Relaxed structures from a DFT study of one Pt atom on free-standing pristine monolayer h-BN, at 4% biaxial tension

They can include metastable forms and reference structures, such as a clean host or a free molecule. Learned potentials proposed many of the starting structures, and made any amorphous part.

A slab (B36N36Pt), relaxed in r2SCAN+rVV10:
73
Lattice="15.5963 0 0 -7.7981 13.5068 0 0 0 14" pbc="T T F"
N 1.318 0.748 6.041
N 3.905 0.75 6.031
N 9.09 0.75 6.032
N 11.677 0.748 6.042
N 6.498 0.75 6.031
N 14.296 0.75 6.005
B 2.609 1.501 6.036
B 5.201 1.501 6.031
B 7.794 1.501 6.032
B 10.386 1.501 6.037
N 0.007 3.02 6.041
N 2.603 3.004 6.037
N 5.2 3.002 6.033
N 7.796 3.002 6.034
N 10.392 3.004 6.039
N 12.988 3.02 6.041
B -1.3 3.761 6.038
B 1.304 3.761 6.036
B 3.9 3.753 6.034
B 6.498 3.753 6.033
B 9.095 3.753 6.035
B 11.691 3.761 6.037
N -1.3 5.259 6.03
N 1.302 5.259 6.031
N 3.899 5.254 6.033
N 6.498 5.253 6.034
N 9.096 5.254 6.034
N 11.694 5.259 6.032
B -2.601 6.007 6.031
B 0.001 6.007 6.03
B 2.6 6.005 6.031
B 5.198 6.003 6.033
B 7.797 6.003 6.034
B 10.395 6.005 6.033
N -2.6 7.506 6.031
N -0.001 7.506 6.031
N 2.598 7.504 6.031
N 5.198 7.502 6.034
N 7.798 7.502 6.034
N 10.397 7.504 6.032
B -3.9 8.254 6.031
B -1.3 8.255 6.03
B 1.299 8.255 6.031
B 3.897 8.252 6.032
B 6.498 8.252 6.035
B 9.098 8.252 6.032
N 3.894 9.75 6.032
N 6.498 9.75 6.038
N 9.101 9.749 6.032
N -3.898 9.754 6.031
N -1.3 9.755 6.031
N 1.297 9.754 6.031
B -5.197 10.502 6.031
B -2.599 10.505 6.03
B -0.002 10.505 6.031
B 2.596 10.502 6.031
B 5.193 10.496 6.037
B 7.803 10.496 6.037
N -5.194 12.003 6.03
N -2.598 12.005 6.03
N -0.002 12.005 6.031
N 2.594 12.003 6.031
N 5.186 11.99 6.042
N 7.809 11.991 6.042
B -6.491 12.752 6.038
B -3.896 12.756 6.03
B -1.3 12.756 6.031
B 1.295 12.756 6.031
B 3.89 12.752 6.039
B 0.037 1.522 6.117
B 12.959 1.523 6.115
B 6.498 12.713 6.116
Pt 14.297 0.752 7.995

A slab (B36N36Pt), relaxed in r2SCAN+rVV10:
73
Lattice="15.5963 0 0 -7.7981 13.5068 0 0 0 14" pbc="T T F"
N 1.306 0.789 6.04
N 3.902 0.774 6.037
N 6.499 0.771 6.033
N 9.095 0.771 6.033
N 11.692 0.774 6.037
N 14.288 0.789 6.04
B -0.001 1.531 6.037
B 2.603 1.53 6.035
B 5.199 1.523 6.034
B 7.797 1.522 6.032
B 10.394 1.523 6.034
B 12.99 1.53 6.035
N -0.001 3.028 6.029
N 2.601 3.029 6.03
N 5.199 3.023 6.033
N 7.797 3.022 6.033
N 10.395 3.023 6.033
N 12.993 3.029 6.03
B -1.302 3.776 6.029
B 1.3 3.776 6.029
B 3.899 3.775 6.031
B 6.498 3.772 6.032
B 9.096 3.772 6.032
B 11.694 3.775 6.031
N -1.301 5.275 6.03
N 1.298 5.275 6.03
N 3.897 5.274 6.031
N 6.497 5.272 6.033
N 9.097 5.272 6.033
N 11.696 5.274 6.031
B -2.601 6.024 6.03
B -0.001 6.025 6.029
B 2.598 6.024 6.03
B 5.196 6.021 6.031
B 7.797 6.021 6.034
B 10.397 6.021 6.031
N -2.599 7.523 6.03
N -0.001 7.524 6.029
N 2.596 7.524 6.03
N 5.193 7.519 6.031
N 7.797 7.519 6.037
N 10.4 7.519 6.031
B -3.898 8.272 6.03
B -1.3 8.274 6.029
B 1.297 8.274 6.029
B 3.895 8.272 6.03
B 6.492 8.265 6.035
B 9.102 8.265 6.035
N -3.895 9.773 6.029
N -1.299 9.774 6.03
N 1.297 9.774 6.03
N 3.893 9.773 6.029
N 6.485 9.76 6.04
N 9.108 9.76 6.041
B -5.192 10.521 6.037
B -2.597 10.525 6.03
B -0.001 10.526 6.03
B 2.594 10.525 6.03
B 5.189 10.521 6.037
N -5.181 12.025 6.04
N -2.594 12.026 6.031
N -0.001 12.026 6.031
N 2.591 12.026 6.031
N 5.178 12.025 6.04
N 7.797 12.027 6.005
B -3.89 12.777 6.035
B -1.298 12.777 6.031
B 1.295 12.777 6.031
B 3.887 12.777 6.035
B 7.797 10.483 6.115
B -6.462 12.799 6.115
B 6.46 12.799 6.115
Pt 7.797 12.025 7.995

A slab (B36N36Pt), relaxed in r2SCAN+rVV10:
73
Lattice="15.5963 0 0 -7.7981 13.5068 0 0 0 14" pbc="T T F"
N 1.31 0.714 6.04
N 3.903 0.727 6.029
N 6.499 0.729 6.029
N 9.095 0.729 6.03
N 11.691 0.727 6.029
N 14.284 0.714 6.04
B 2.606 1.476 6.037
B 5.202 1.48 6.029
B 7.797 1.48 6.029
B 10.392 1.48 6.03
B 12.988 1.476 6.037
N -0.001 2.98 6.005
N 2.617 2.979 6.04
N 5.204 2.98 6.03
N 7.797 2.98 6.03
N 10.389 2.98 6.031
N 12.976 2.978 6.041
B 3.908 3.732 6.035
B 6.5 3.732 6.031
B 9.094 3.732 6.031
B 11.685 3.732 6.035
N -1.309 5.25 6.04
N 1.306 5.25 6.04
N 3.902 5.234 6.037
N 6.499 5.232 6.032
N 9.095 5.232 6.032
N 11.692 5.234 6.037
B -2.606 5.991 6.035
B -0.001 5.992 6.037
B 2.603 5.992 6.035
B 5.199 5.983 6.034
B 7.797 5.983 6.032
B 10.394 5.983 6.034
N -2.603 7.489 6.03
N -0.001 7.489 6.029
N 2.601 7.49 6.03
N 5.199 7.484 6.032
N 7.797 7.483 6.033
N 10.395 7.484 6.032
B -3.902 8.236 6.031
B -1.302 8.237 6.029
B 1.3 8.237 6.029
B 3.899 8.236 6.031
B 6.498 8.233 6.032
B 9.096 8.233 6.032
N -3.9 9.735 6.03
N -1.301 9.736 6.029
N 1.298 9.736 6.03
N 3.897 9.735 6.031
N 6.497 9.733 6.032
N 9.097 9.733 6.032
B -5.199 10.482 6.03
B -2.6 10.485 6.029
B -0.001 10.486 6.029
B 2.598 10.485 6.03
B 5.196 10.482 6.031
B 7.797 10.482 6.034
N -5.196 11.98 6.03
N -2.599 11.985 6.029
N -0.001 11.986 6.029
N 2.596 11.985 6.03
N 5.193 11.98 6.031
N 7.797 11.98 6.037
B -6.495 12.727 6.035
B -3.898 12.733 6.029
B -1.3 12.735 6.029
B 1.298 12.735 6.029
B 3.895 12.733 6.03
B 6.492 12.727 6.035
B -0.001 1.437 6.113
B -1.338 3.753 6.115
B 1.336 3.753 6.115
Pt -0.005 2.989 7.995

A slab (B36N36Pt), relaxed in r2SCAN+rVV10:
73
Lattice="15.5963 0 0 -7.7981 13.5068 0 0 0 14" pbc="T T F"
N 1.29 0.756 6.005
N 3.908 0.753 6.042
N 6.495 0.755 6.032
N 9.088 0.755 6.032
N 11.68 0.755 6.032
N 14.267 0.753 6.041
B 5.199 1.506 6.037
B 7.791 1.506 6.033
B 10.384 1.506 6.032
B 12.976 1.506 6.036
N -0.018 3.025 6.041
N 2.597 3.025 6.042
N 5.193 3.009 6.039
N 7.789 3.007 6.034
N 10.386 3.007 6.034
N 12.982 3.009 6.038
B -1.315 3.766 6.036
B 1.289 3.766 6.038
B 3.894 3.766 6.037
B 6.49 3.758 6.036
B 9.088 3.758 6.034
B 11.685 3.758 6.035
N -1.313 5.264 6.032
N 1.29 5.264 6.031
N 3.892 5.264 6.032
N 6.489 5.259 6.034
N 9.088 5.258 6.034
N 11.686 5.259 6.034
B -2.611 6.011 6.032
B -0.012 6.012 6.031
B 2.59 6.012 6.031
B 5.19 6.011 6.033
B 7.788 6.008 6.034
B 10.387 6.008 6.034
N -2.609 7.509 6.032
N -0.01 7.511 6.031
N 2.589 7.511 6.031
N 5.188 7.509 6.032
N 7.788 7.507 6.034
N 10.388 7.507 6.034
B -3.908 8.257 6.033
B -1.31 8.259 6.031
B 1.289 8.261 6.031
B 3.889 8.26 6.031
B 6.487 8.257 6.033
B 9.088 8.257 6.036
N -3.905 9.755 6.032
N -1.308 9.759 6.031
N 1.289 9.76 6.031
N 3.887 9.759 6.031
N 6.484 9.755 6.032
N 9.088 9.755 6.039
B -5.204 10.501 6.037
B -2.607 10.507 6.031
B -0.009 10.51 6.031
B 2.588 10.51 6.031
B 5.186 10.507 6.031
B 7.783 10.501 6.037
N -5.197 11.996 6.042
N -2.605 12.008 6.031
N -0.009 12.01 6.031
N 2.587 12.01 6.031
N 5.183 12.008 6.031
N 7.776 11.996 6.042
B -3.901 12.757 6.039
B -1.306 12.761 6.031
B 1.289 12.761 6.031
B 3.885 12.761 6.031
B 6.48 12.757 6.038
B -0.048 1.528 6.116
B 2.627 1.528 6.116
B -6.509 12.718 6.116
Pt 1.288 0.756 7.995

A slab (B36N36Pt), relaxed in r2SCAN+rVV10:
73
Lattice="15.5963 0 0 -7.7981 13.5068 0 0 0 14" pbc="T T F"
N 1.518 0.757 6.149
N 4.011 0.75 6.185
N 6.52 0.752 6.2
N 9.027 0.754 6.198
B 2.768 1.526 6.192
B 5.264 1.518 6.204
B 7.778 1.52 6.206
N 2.676 3.019 6.232
N 5.24 3.025 6.226
N 7.795 3.026 6.231
B 3.957 3.782 6.24
B 6.521 3.784 6.241
N -3.827 9.708 6.223
N -1.269 9.712 6.234
N 9.184 9.719 6.244
B -5.101 10.46 6.206
B -2.546 10.468 6.216
B 0.004 10.475 6.227
N -5.008 11.959 6.159
N -2.524 11.977 6.199
N -0.019 11.981 6.201
B -6.266 12.668 6.16
B -3.774 12.737 6.177
B -1.274 12.747 6.199
B 1.226 12.754 6.204
B 10.286 1.521 6.273
N 0.06 2.985 6.346
N 10.357 3.022 6.29
B 1.364 3.759 6.27
B 9.085 3.78 6.26
N -1.282 5.198 6.336
N 1.335 5.241 6.278
N 11.703 5.243 6.296
N 3.936 5.276 6.265
N 6.518 5.286 6.268
N 9.102 5.276 6.268
B -2.582 5.964 6.307
B 0.019 5.963 6.295
B 2.632 6.005 6.272
B 5.23 6.038 6.282
B 7.813 6.038 6.276
B 10.412 5.999 6.273
N -2.564 7.459 6.272
N 0.019 7.461 6.273
N 2.615 7.496 6.278
N 5.221 7.538 6.316
N 7.82 7.535 6.295
N 10.436 7.485 6.261
B -3.854 8.214 6.252
B -1.274 8.211 6.261
B 1.309 8.223 6.268
B 9.146 8.243 6.265
B 3.909 8.259 6.305
B 6.521 8.308 6.344
N 1.292 9.721 6.253
N 3.881 9.753 6.34
B 2.561 10.485 6.285
B 7.911 10.515 6.328
N 8.12 11.936 6.252
N 2.478 11.985 6.251
N 11.504 0.759 6.42
B 0.335 1.565 6.442
B -1.312 3.699 6.427
B 11.672 3.756 6.35
N 6.518 9.819 6.424
N 12.948 2.997 6.514
B 5.158 10.518 6.502
B 3.677 12.763 6.457
N 4.906 11.987 6.767
B 12.684 1.561 6.906
B 5.654 12.97 7.427
Pt 7.505 13.457 7.466
N 13.428 0.797 7.851

A slab (B36N36Pt), relaxed in r2SCAN+rVV10:
73
Lattice="15.5963 0 0 -7.7981 13.5068 0 0 0 14" pbc="T T F"
N 1.262 1.278 6.11
N 14.332 1.278 6.11
B -0.001 2.02 6.271
B 2.521 1.661 6.686
B 13.072 1.661 6.685
N -0.001 3.328 6.825
Pt 7.797 13.329 6.796
N 2.6 3.133 6.943
N 12.993 3.133 6.942
N 3.816 0.749 6.977
N 11.778 0.749 6.976
B 5.145 1.489 7.031
B 10.449 1.489 7.031
N 5.178 2.991 7.043
N 10.415 2.991 7.042
B 3.896 3.793 7.045
B 11.698 3.793 7.044
B -1.32 3.931 6.966
B 1.317 3.932 6.967
N 6.475 0.744 7.076
N 9.119 0.744 7.076
B 7.797 1.485 7.074
N 7.797 2.971 7.073
B 6.487 3.711 7.076
B 9.106 3.711 7.076
N 6.492 5.203 7.114
N 9.101 5.203 7.113
N 3.898 5.277 7.114
N 11.695 5.277 7.113
N -1.314 5.384 7.114
N 1.311 5.384 7.114
B 7.797 5.923 7.136
B 5.195 5.963 7.132
B 10.398 5.963 7.132
B -2.612 6.058 7.132
B -0.002 6.102 7.129
B 2.609 6.058 7.132
B -0.002 10.535 7.148
N -0.001 12.022 7.118
B -1.309 12.765 7.106
B 1.306 12.765 7.106
N 5.183 7.443 7.173
N 7.797 7.407 7.19
N 10.41 7.443 7.172
N -2.597 7.533 7.157
N 2.594 7.533 7.157
N -0.002 7.578 7.156
B 6.482 8.123 7.223
B 9.111 8.123 7.222
B -3.891 8.215 7.177
B 3.888 8.215 7.178
B -1.303 8.297 7.161
B 1.3 8.297 7.161
N -3.874 9.694 7.219
N 3.871 9.694 7.22
N -1.302 9.786 7.164
N 1.299 9.786 7.164
B -2.599 10.508 7.185
B 2.596 10.508 7.185
N -2.614 12.011 7.154
N 2.611 12.011 7.154
B -3.913 12.76 7.177
B 3.91 12.76 7.177
N 6.469 9.589 7.338
N 9.125 9.589 7.338
B -5.153 10.354 7.361
B 5.15 10.354 7.361
B 7.797 10.194 7.459
N -5.12 11.838 7.489
N 5.117 11.839 7.489
B -6.442 12.258 7.595
B 6.439 12.259 7.595
N 7.796 11.59 7.89

A slab (B36N36Pt), relaxed in r2SCAN+rVV10:
73
Lattice="15.5963 0 0 -7.7981 13.5068 0 0 0 14" pbc="T T F"
Pt 7.786 12.035 6.005
B 7.783 10.49 7.884
B -6.476 12.806 7.883
B 6.446 12.806 7.885
N 1.292 0.796 7.957
N 3.888 0.781 7.96
N 6.485 0.779 7.965
N 9.081 0.779 7.965
N 11.678 0.781 7.961
N 14.274 0.796 7.958
B -0.015 1.538 7.961
B 2.59 1.538 7.962
B 5.186 1.53 7.963
B 7.783 1.529 7.965
B 10.38 1.53 7.964
B 12.976 1.538 7.963
N -0.015 3.035 7.968
N 2.587 3.036 7.966
N 5.185 3.03 7.964
N 7.783 3.029 7.964
N 10.381 3.03 7.965
N 12.979 3.036 7.967
B -1.316 3.784 7.968
B 1.286 3.784 7.968
B 3.886 3.782 7.966
B 6.484 3.779 7.964
B 9.082 3.779 7.965
B 11.68 3.782 7.967
N -1.315 5.282 7.968
N 1.284 5.282 7.968
N 3.883 5.281 7.966
N 6.483 5.279 7.964
N 9.083 5.279 7.964
N 11.682 5.281 7.967
B -2.614 6.031 7.967
B -0.015 6.032 7.968
B 2.584 6.031 7.967
B 5.182 6.028 7.966
B 7.783 6.028 7.963
B 10.383 6.028 7.966
N -2.613 7.531 7.967
N -0.015 7.532 7.968
N 2.582 7.531 7.968
N 5.179 7.526 7.966
N 7.783 7.526 7.96
N 10.386 7.526 7.966
B -3.912 8.279 7.967
B -1.314 8.281 7.968
B 1.283 8.281 7.968
B 3.881 8.279 7.968
B 6.478 8.273 7.962
B 9.088 8.273 7.962
N -3.909 9.78 7.968
N -1.313 9.782 7.967
N 1.283 9.782 7.968
N 3.879 9.78 7.968
N 6.472 9.767 7.957
N 9.094 9.767 7.957
B -5.206 10.528 7.96
B -2.611 10.532 7.967
B -0.015 10.533 7.967
B 2.58 10.532 7.968
B 5.176 10.528 7.961
N -5.195 12.031 7.957
N -2.608 12.033 7.967
N -0.015 12.033 7.967
N 2.577 12.033 7.967
N 5.164 12.032 7.958
N 7.783 12.034 7.995
B -3.904 12.784 7.962
B -1.312 12.784 7.966
B 1.282 12.785 7.967
B 3.873 12.784 7.963

A slab (B36N36Pt), relaxed in r2SCAN+rVV10:
73
Lattice="15.5963 0 0 -7.7981 13.5068 0 0 0 14" pbc="T T F"
Pt 14.313 0.73 6.005
B 0.054 1.498 7.886
B 12.976 1.498 7.886
B 6.515 12.688 7.886
N 1.335 0.723 7.96
N 3.922 0.725 7.97
N 6.515 0.725 7.97
N 9.107 0.725 7.97
N 11.694 0.723 7.96
N 14.313 0.726 7.995
B 2.626 1.476 7.965
B 5.218 1.476 7.969
B 7.812 1.476 7.97
B 10.403 1.476 7.965
N 0.024 2.995 7.96
N 2.62 2.979 7.963
N 5.217 2.977 7.968
N 7.813 2.977 7.968
N 10.41 2.979 7.964
N 13.006 2.995 7.96
B -1.283 3.736 7.964
B 1.321 3.736 7.965
B 3.917 3.728 7.967
B 6.515 3.728 7.968
B 9.112 3.728 7.967
B 11.708 3.736 7.966
N -1.283 5.234 7.971
N 1.319 5.234 7.97
N 3.917 5.229 7.968
N 6.515 5.228 7.968
N 9.113 5.229 7.968
N 11.711 5.234 7.97
B -2.584 5.982 7.971
B 0.018 5.982 7.971
B 2.618 5.981 7.97
B 5.216 5.978 7.968
B 7.814 5.978 7.968
B 10.412 5.981 7.97
N -2.583 7.481 7.971
N 0.016 7.481 7.971
N 2.615 7.479 7.97
N 5.215 7.477 7.968
N 7.815 7.477 7.968
N 10.414 7.479 7.97
B -3.882 8.23 7.971
B -1.283 8.23 7.971
B 1.316 8.229 7.971
B 3.914 8.227 7.97
B 6.515 8.227 7.967
B 9.115 8.227 7.97
N -3.881 9.729 7.971
N -1.283 9.73 7.971
N 1.314 9.729 7.971
N 3.911 9.725 7.97
N 6.515 9.725 7.964
N 9.118 9.725 7.97
B -5.18 10.477 7.971
B -2.582 10.48 7.971
B 0.016 10.48 7.971
B 2.613 10.477 7.971
B 5.21 10.471 7.965
B 7.82 10.471 7.965
N -5.177 11.978 7.971
N -2.581 11.98 7.971
N 0.015 11.98 7.971
N 2.611 11.978 7.971
N 5.204 11.966 7.96
N 7.826 11.966 7.96
B -6.474 12.727 7.963
B -3.879 12.731 7.971
B -1.283 12.731 7.971
B 1.312 12.731 7.971
B 3.908 12.727 7.963
